Relaxed structures: amorphous Si50Ge29Al21 oxide

A learned potential made each cell by melting and quenching, and DFT then relaxed it at 0 K.

A cell of the glass, with its volume free (Al8Ge10O66Si17), relaxed in r2SCAN+rVV10:
101
Lattice="11.468 0 0 0 11.468 0 0 0 11.468" pbc="T T T"
O 3.243 7.734 0.001
O 5.773 11.348 0.039
O 1.192 5.998 0.054
Si 10.596 3.027 0.401
Al 6.781 10.049 0.43
O 10.536 4.594 0.595
O 10.424 7.275 0.564
O 6.004 8.371 0.643
Si 11.342 6.004 0.938
O 0.254 2.219 1.121
Al 4.434 7.624 1.238
O 5.666 2.163 1.436
O 8.064 10.588 1.411
O 4.942 6.012 1.64
O 8.156 1.734 2.165
O 6.855 4.235 2.449
Si 8.65 0.148 2.504
O 10.273 0.217 2.47
Si 6.817 2.6 2.496
O 0.216 6.214 2.491
O 3.906 8.693 2.46
Al 11.267 1.597 2.709
O 0.357 9.016 2.698
Si 5.527 5.157 2.853
O 10.537 3.018 3.36
O 4.4 4.071 3.408
Si 0.5 7.515 3.424
O 1.123 0.659 3.561
Ge 0.755 10.292 3.843
O 2.026 7.445 3.945
Si 3.206 8.599 3.877
O 6.335 2.182 4.002
O 8.179 11.22 3.97
O 9.202 5.575 4.072
O 5.894 6.173 4.077
O 3.682 1.329 4.25
O 2.446 10.007 4.252
Ge 4.748 2.72 4.47
Ge 10.094 4.164 4.562
O 10.867 7.517 4.584
Si 2.164 1.271 4.75
O 1.63 2.769 4.951
Si 9.433 6.896 5.015
O 4.334 8.239 4.964
O 8.281 7.978 5.12
O 11.223 10.32 5.201
Si 5.139 6.877 5.342
O 0.08 4.721 5.421
Al 8.151 0.008 5.635
O 9.065 3.38 5.755
O 3.971 5.823 5.782
O 1.846 0.477 6.107
O 6.562 0.484 6.099
O 4.546 3.211 6.137
Si 1.013 3.65 6.183
O 9.65 0.748 6.324
O 6.14 7.268 6.517
O 9.681 6.32 6.553
Al 7.419 8.451 6.61
Si 3.847 4.55 6.749
O 8.638 10.047 6.668
Al 10.375 10.354 6.668
Ge 9.786 2.372 6.973
O 2.257 4.25 7.009
O 4.099 10.433 6.997
O 0.063 2.698 7.151
Ge 5.692 11.144 7.312
O 10.839 8.59 7.452
Ge 1.501 0.017 7.711
Si 9.825 7.312 7.787
O 6.571 9.701 7.829
O 1.887 9.734 8.015
O 4.637 4.976 8.108
O 3.926 7.973 8.077
O 8.366 8.016 8.106
O 11.309 10.996 8.138
Si 3.529 9.494 8.206
O 8.844 2.668 8.408
O 5.307 0.9 8.504
O 2.318 1.019 8.863
Ge 4.282 6.475 8.918
Al 0.173 9.234 8.941
Al 8.168 9.792 8.861
O 10.27 6.575 9.167
O 8.421 0.022 9.276
Ge 3.916 0.58 9.525
O 2.708 6.116 9.538
O 3.869 10.263 9.619
Ge 8.366 1.661 9.758
O 9.923 9.212 9.832
O 5.658 6.862 9.916
O 1.037 8.216 10.035
O 7.233 9.255 10.313
Ge 9.67 7.571 10.516
O 6.921 2.141 10.594
Si 2.033 7.098 10.656
Si 6.7 7.74 10.73
O 4.19 1.717 10.803
O 9.635 2.259 10.913
O 8.076 6.929 10.902
Si 5.686 1.475 11.456

A cell of the glass, with its volume free (Al6Ge10O63Si17), relaxed in r2SCAN+rVV10:
96
Lattice="11.2386 0 0 0 11.2386 0 0 0 11.2386" pbc="T T T"
O 5.514 10.975 0.022
O 0.429 3.189 0.073
O 9.965 9.686 0.197
Si 4.353 3.843 0.254
Si 4.377 0.788 0.431
O 4.878 2.326 0.495
Al 10.461 4.425 0.719
O 10.155 1.079 1.22
O 10.932 5.972 1.212
O 8.226 8.055 1.219
Si 8.661 0.606 1.38
Ge 0.534 7.435 1.416
Al 0.237 2.074 1.493
Si 9.352 9.18 1.584
O 4.028 4.586 1.664
O 3.892 0.323 1.877
O 7.674 1.704 2.046
O 10.655 3.471 2.297
O 2.025 7.157 2.29
O 8.648 10.458 2.287
O 1.496 1.422 2.424
O 10.608 8.521 2.491
O 2.01 9.69 2.551
Ge 2.492 0.098 2.891
O 5.861 3.43 3.02
Si 4.772 4.616 3.082
Si 7.253 2.665 3.244
O 5.497 6.032 3.4
Si 2.355 8.327 3.386
O 8.399 3.77 3.51
Si 9.972 3.523 3.791
O 3.881 8.298 3.922
O 3.651 4.367 4.262
O 10.849 10.709 4.314
Al 10.955 8.969 4.358
Ge 5.235 7.374 4.474
O 2.826 0.006 4.573
O 7.175 1.756 4.569
O 10.243 2.094 4.551
O 10.489 4.815 4.56
O 1.251 8.152 4.556
O 6.688 8.356 4.575
O 9.619 7.802 4.77
Si 10.597 0.694 5.313
Al 9.812 6.104 5.421
Ge 7.986 7.891 5.649
Si 3.879 3.787 5.748
O 5.39 3.296 5.83
O 5.242 0.648 5.917
Si 6.235 1.883 5.85
Al 3.554 0.562 5.988
O 2.94 2.418 6.017
O 8.164 6.2 6.013
O 5.069 6.873 6.147
O 0.696 0.948 6.274
O 9.508 0.199 6.443
O 11.115 9.048 6.45
O 0.443 3.7 6.765
O 3.379 4.773 6.929
O 11 6.174 6.852
Ge 1.422 2.323 6.985
O 8.248 9.016 6.961
O 2.484 7.461 7.07
O 7.119 2.039 7.179
Ge 3.874 6.422 7.325
Ge 0.769 7.721 7.258
Ge 9.721 9.923 7.307
O 3.104 0.312 7.669
Si 11.027 4.768 7.82
O 9.536 4.261 8.132
Si 6.5 1.797 8.643
O 4.849 2.079 8.71
O 2.029 2.335 8.704
O 7.115 5.299 8.781
Si 3.43 1.284 8.907
O 4.666 6.448 8.873
O 0.414 7.787 8.898
O 10.18 10.05 8.95
O 6.663 0.227 8.968
O 0.743 4.861 9.085
Ge 8.319 4.193 9.425
O 7.404 2.707 9.613
Si 5.926 5.848 9.74
Al 1.514 3.622 10.007
O 9.201 7.506 10.041
Ge 10.606 8.658 10.089
O 7.245 9.27 10.228
O 3.265 0.751 10.422
Si 6.882 10.801 10.423
O 3.049 3.872 10.602
O 5.493 4.641 10.702
O 6.599 6.909 10.738
Si 7.848 7.911 10.861
O 9.066 4.423 10.955
O 8.038 0.365 11.163
O 0.79 8.275 11.188

A cell of the glass, with its volume free (Al8Ge10O66Si17), relaxed in r2SCAN+rVV10:
101
Lattice="11.3555 0 0 0 11.3555 0 0 0 11.3555" pbc="T T T"
O 4.636 9.097 0.17
Ge 10.529 1.083 0.27
O 0.223 11.03 0.465
O 5.332 0.327 0.722
O 8.815 4.054 0.836
O 10.811 6.332 0.769
Si 5.142 1.914 0.963
O 7.01 9.625 0.968
Si 5.48 10.114 1.1
O 6.608 2.612 1.207
Si 8.468 9.146 1.36
Al 8.884 5.968 1.456
O 7.207 5.413 1.908
O 10.294 1.555 1.956
Si 7.349 3.749 2.091
O 8.522 7.7 2.161
O 4.233 2.24 2.265
O 9.147 10.21 2.36
Ge 0.09 6.361 2.472
O 5.071 9.914 2.649
O 1.545 5.532 2.73
O 4.853 6.953 2.936
O 1.216 2.911 3.049
O 9.836 5.846 3.049
O 0.364 7.976 3.03
O 5.834 4.084 3.22
Ge 11.354 1.782 3.319
O 8.316 3.355 3.293
Al 6.135 5.866 3.303
Ge 4.491 8.527 3.54
O 2.785 8.849 3.523
Si 4.654 3.007 3.634
O 7.526 0.513 3.682
Si 8.51 10.59 3.797
Al 1.896 4.261 3.852
Al 8.692 7.168 3.945
O 0.705 0.372 4.072
Si 1.456 8.302 4.205
O 3.497 3.87 4.306
O 7.617 9.319 4.352
O 7.297 6.346 4.456
O 5.317 1.893 4.587
O 10.477 2.476 4.769
O 9.737 10.821 4.808
Al 8.75 3.039 4.902
Si 6.645 1.075 4.976
O 9.782 7.69 5.15
O 0.728 9.375 5.148
O 1.864 7.042 5.17
O 5.135 8.714 5.152
Si 11.322 10.786 5.161
O 0.978 4.649 5.471
Si 6.479 9.501 5.59
O 6.182 11.099 5.745
O 7.666 2.032 5.765
Al 11.126 3.474 6.126
O 9.467 4.207 6.147
Si 1.312 6.08 6.335
Si 9.956 7.564 6.724
O 0.041 11.225 6.716
O 11.319 6.666 6.988
O 7.095 9.032 6.959
O 8.77 6.653 7.412
O 9.992 9.028 7.422
O 7.066 4.231 7.521
O 2.364 5.747 7.508
Ge 8.653 4.936 7.555
O 0.145 2.955 7.667
Si 10.568 10.477 7.901
O 9.458 0.191 8.354
O 5.038 2.86 8.557
Al 6.61 9.399 8.578
Si 6.598 3.206 8.716
O 4.885 9.549 8.659
O 7.608 1.966 8.898
O 9.376 4.471 9.132
O 0.179 10.164 9.132
Al 0.782 2.636 9.182
Ge 2.67 6.033 9.225
O 2.462 2.674 9.265
Si 8.287 0.573 9.42
O 7.279 8.008 9.414
O 7.226 10.766 9.441
O 3.101 7.658 9.52
O 10.368 7.251 9.623
Si 3.895 3.225 9.676
O 3.809 4.863 9.798
Ge 3.862 9.177 9.957
O 6.742 4.098 10.102
O 1.151 5.818 10.121
Ge 8.765 7.762 10.141
O 2.609 10.37 10.294
O 11.291 2.253 10.598
Ge 8.345 4.537 10.561
Si 0.167 6.957 10.73
Ge 0.961 9.971 10.656
O 8.956 0.798 10.91
O 4.406 2.579 11.059
O 8.373 6.27 11.086
O 0.902 8.308 11.219
O 9.305 8.937 11.348

A cell of the glass, with its volume free (Al8Ge10O68Si18), relaxed in r2SCAN+rVV10:
104
Lattice="11.6416 0 0 0 11.6416 0 0 0 11.6416" pbc="T T T"
O 6.721 9.053 0.098
Si 1.588 4.564 0.397
O 2.27 6.033 0.405
O 9.485 9.587 0.756
Ge 3.575 7.07 0.892
O 10.49 3.067 1.173
O 3.592 1.865 1.345
O 7.606 6.577 1.487
O 4.704 6.005 1.707
O 2.852 8.347 1.801
O 1.218 3.947 1.871
O 2.429 11.052 2.079
O 5.235 11.36 2.344
Ge 3.726 0.542 2.451
Si 11.429 3.393 2.455
Ge 6.205 6.584 2.457
Al 9.436 9.979 2.472
Si 2.419 9.569 2.747
O 5.697 8.221 2.896
O 10.545 11.259 2.942
O 7.941 10.594 3.001
O 10.071 8.547 3.251
O 0.994 9.213 3.349
O 11.517 2.118 3.43
O 10.767 4.56 3.367
Al 6.454 11.081 3.504
Ge 10.412 0.9 4.031
O 3.625 1.299 4.046
O 6.598 5.837 3.953
Si 11.451 8.338 3.977
O 3.502 9.699 3.965
O 0.219 6.779 4.086
Ge 4.819 8.644 4.321
O 6.828 3.247 4.374
O 8.763 1.43 4.476
Si 11.365 5.353 4.626
O 6.133 0.785 4.78
O 6.092 9.859 4.889
Si 7.378 1.933 5.124
Si 6.405 4.685 5.057
O 4.124 7.377 5.268
Si 4.495 1.031 5.383
O 0.981 4.608 5.357
O 11.124 0.567 5.609
O 4.911 4.687 5.632
O 11.436 8.821 5.574
O 8.592 9.013 5.575
O 10.225 5.419 5.817
Si 7.154 9.509 6.137
O 3.97 11.296 6.058
O 7.444 4.891 6.27
O 4.512 2.142 6.505
Ge 10.039 8.881 6.537
O 7.341 2.039 6.713
O 1.973 6.613 6.708
Si 3.319 7.47 6.69
O 6.335 8.246 6.689
Si 1.521 5.046 6.844
Al 4.31 3.806 6.983
O 3.059 9.023 6.994
O 1.41 10.996 6.972
Si 11.572 11.596 6.994
Si 2.981 10.622 7.145
O 7.466 10.676 7.191
O 10.021 3.129 7.308
Si 10.344 4.737 7.289
O 2.676 4.127 7.4
O 10.311 10.496 7.415
O 0.202 5.008 7.832
Al 7.364 4.729 7.95
O 4.262 6.854 7.886
O 9.831 7.876 7.894
Ge 5.805 7.557 8.185
O 11.49 0.965 8.26
O 9.2 5.275 8.339
Al 7.107 1.663 8.366
O 5.406 4.319 8.365
Al 8.757 10.85 8.363
O 7.142 6.477 8.513
O 3.53 11.036 8.586
O 8.753 0.946 8.726
Ge 10.192 2.042 8.665
Al 8.846 6.931 8.907
O 5.8 0.813 9.093
O 7.411 3.275 9.164
O 5.811 8.862 9.29
Si 4.46 0.119 9.687
O 8.612 9.845 9.7
Ge 5.947 3.971 10.05
O 10.428 2.682 10.222
O 3.479 1.213 10.377
O 8.65 7.325 10.626
O 6.46 5.39 10.845
Si 5.377 9.133 10.841
O 4.794 10.639 10.828
O 5.174 2.966 11.197
O 0.185 4.678 11.225
O 4.331 7.953 11.222
Ge 8.403 9.063 11.223
O 2.584 3.545 11.261
O 9.156 4.751 11.299
Si 10.439 3.831 11.378
Si 3.669 2.376 11.473
Al 7.952 5.921 11.591

A cell of the glass, with its volume free (Al6Ge10O63Si17), relaxed in r2SCAN+rVV10:
96
Lattice="11.3379 0 0 0 11.3379 0 0 0 11.3379" pbc="T T T"
Si 8.476 1.109 0.117
Ge 0.307 3.592 0.121
O 4.066 5.809 0.197
O 10.002 0.667 0.26
O 1.592 4.713 0.408
O 10.771 6.79 0.704
O 2.968 0.74 0.787
O 1.845 8.124 1.065
O 4.542 8.388 1.113
O 10.863 9.436 1.169
Si 0.234 8.019 1.386
O 7.701 0.81 1.535
Al 10.685 11.08 1.516
O 11.137 3.124 1.693
Ge 3.193 8.544 2.16
O 0.752 0.495 2.306
Ge 2.551 0.451 2.566
O 3.17 10.19 2.786
Si 8.303 1.082 3.006
O 0.291 7.722 2.982
O 9.754 0.271 3.068
O 3.503 1.83 3.144
O 8.642 2.666 3.189
Si 0.278 3.66 3.172
O 1.879 3.876 3.288
O 10.914 5.1 3.353
O 3.314 7.609 3.701
O 4.45 4.236 3.804
Si 3.188 3.209 3.941
Al 11.307 0.817 3.972
Si 11.219 6.565 3.989
O 7.189 0.586 4.103
O 11.151 2.535 4.224
O 7.098 4.452 4.265
O 1.79 0.417 4.449
Ge 8.543 3.563 4.69
O 9.849 7.083 4.656
Si 5.632 4.396 4.9
O 1.087 6.426 5.068
Ge 2.397 7.576 5.204
O 11.072 10.99 5.397
O 1.766 9.194 5.451
O 3.009 3.017 5.581
Si 1.358 10.712 5.613
O 9.386 4.718 5.679
Ge 7.183 11.265 5.708
O 8.625 2.198 5.799
O 5.579 3.017 5.82
O 5.42 5.718 5.817
Si 9.269 6.332 5.955
O 8.482 10.249 6.047
O 5.674 10.483 5.998
O 7.768 6.884 6.103
Si 4.204 2.646 6.613
O 3.154 7.077 6.714
Si 6.332 6.658 6.777
Al 10 10.627 6.799
O 4.066 1.103 7.065
O 5.642 8.084 7.063
O 1.655 11.316 7.085
O 10.22 6.618 7.209
Si 5.297 9.612 7.337
O 7.248 1.036 7.429
Si 8.76 1.902 7.384
O 10.568 9.258 7.597
O 9.857 0.797 7.672
O 3.744 9.942 7.659
Si 3.07 0.069 7.834
O 4.338 3.466 8.013
O 6.604 5.886 8.159
Si 10.772 7.803 8.202
O 8.678 3.143 8.364
Ge 2.636 7.046 8.411
O 1.024 7.643 8.473
O 6.109 10.173 8.641
Ge 6.657 0.414 9.043
O 2.486 5.347 9.021
O 2.872 0.551 9.356
Si 4.974 3.147 9.459
O 3.722 7.786 9.525
O 5.557 1.653 9.593
O 9.971 7.531 9.558
Si 6.706 5.758 9.758
Al 8.869 3.757 9.953
O 5.961 4.288 9.993
O 8.271 5.428 10.213
O 7.826 0.192 10.26
O 0.95 2.265 10.501
O 3.608 3.139 10.473
O 10.456 4.456 10.469
O 6.235 7.03 10.545
Ge 2.541 1.571 10.71
Ge 2.913 4.96 10.667
Al 9.895 6.26 10.668
Al 4.6 7.412 11.019
O 8.329 2.659 11.112

A cell of the glass, with its volume free (Al8Ge10O66Si17), relaxed in r2SCAN+rVV10:
101
Lattice="11.2797 0 0 0 11.2797 0 0 0 11.2797" pbc="T T T"
Al 2.786 3.527 0.038
O 6.978 7.901 0.006
O 4.884 6.345 0.375
Ge 7.779 3.851 0.696
O 1.183 4.21 0.708
Si 5.14 2.012 0.84
Si 10.195 0.166 0.913
Ge 3.865 10.568 0.867
Si 6.327 6.776 0.962
O 7.303 5.481 1.078
O 6.503 2.741 1.211
O 3.796 2.815 1.224
O 5.128 0.457 1.306
O 10.897 1.638 1.298
O 8.706 0.251 1.477
O 4.175 8.978 1.467
O 2.357 11.156 1.497
O 11.095 10.38 1.765
O 8.723 3.438 2.177
Al 0.815 5.073 2.284
O 10.475 5.743 2.414
O 6.196 7.4 2.474
Si 1.224 10.663 2.517
O 1.908 6.322 2.689
Si 11.188 1.882 2.873
Ge 5.003 8.568 2.965
O 0.116 3.505 3.147
Al 8.394 0.34 3.165
Ge 9.643 4.469 3.216
O 1.64 9.337 3.309
O 0.971 0.783 3.406
Ge 2.158 7.713 3.707
O 5.556 10.037 3.689
O 6.937 0.991 3.76
O 4.277 1.215 3.806
O 9.82 1.536 3.803
O 8.862 10.205 4.033
O 3.873 7.799 4.052
Si 5.586 0.292 4.229
O 2.514 3.335 4.699
O 9.308 4.599 4.91
Si 3.527 2.038 4.99
O 1.318 7.48 5.209
Ge 10.004 1.59 5.646
Si 9.156 9.914 5.563
O 5.476 0.204 5.847
O 2.551 1.051 5.771
O 6.874 4.288 5.78
O 4.715 2.701 5.872
O 10.264 8.752 5.861
O 0.029 2.658 6.029
O 8.546 2.351 6.13
Ge 1.529 3.57 6.146
Si 8.403 3.982 6.166
O 9.98 11.244 6.181
O 4.532 5.243 6.348
O 1.211 5.252 6.431
O 7.784 9.59 6.354
Si 5.475 3.944 6.534
Si 1.684 6.781 6.605
O 6.099 7.571 6.734
O 1.577 9.895 6.836
O 3.123 7.25 7.143
Al 2.222 0.162 7.181
Ge 0.085 9.13 7.169
Ge 4.745 6.654 7.342
Si 5.417 0.143 7.44
Si 6.787 8.887 7.415
O 8.84 4.442 7.642
O 2.216 3.185 7.715
O 0.721 7.499 7.792
O 5.56 9.866 7.805
O 3.858 0.514 8.008
O 5.75 3.712 8.087
O 1.134 0.892 8.34
O 6.424 1.074 8.26
O 10.295 9.739 8.39
O 7.555 8.637 8.781
Si 1.401 2.367 8.867
O 5.073 6.412 9.035
Al 6.26 2.528 9.197
Al 8.523 4.706 9.323
O 0.187 3.228 9.475
O 8.308 6.34 9.638
Al 3.729 0.921 9.737
Al 1.206 7.434 9.669
Si 10.505 9.605 9.997
O 2.467 2.164 10.135
O 7.409 3.518 10.145
O 0.22 6.062 10.063
O 2.833 7.254 10.125
Si 8.06 7.841 10.08
O 0.664 8.958 10.237
O 3.41 4.71 10.284
Si 4.02 6.203 10.279
O 5.081 1.917 10.408
O 3.686 10.663 10.447
O 9.365 8.636 10.615
O 10.328 11.101 10.634
Ge 11.226 4.505 10.654
O 9.504 4.275 10.891
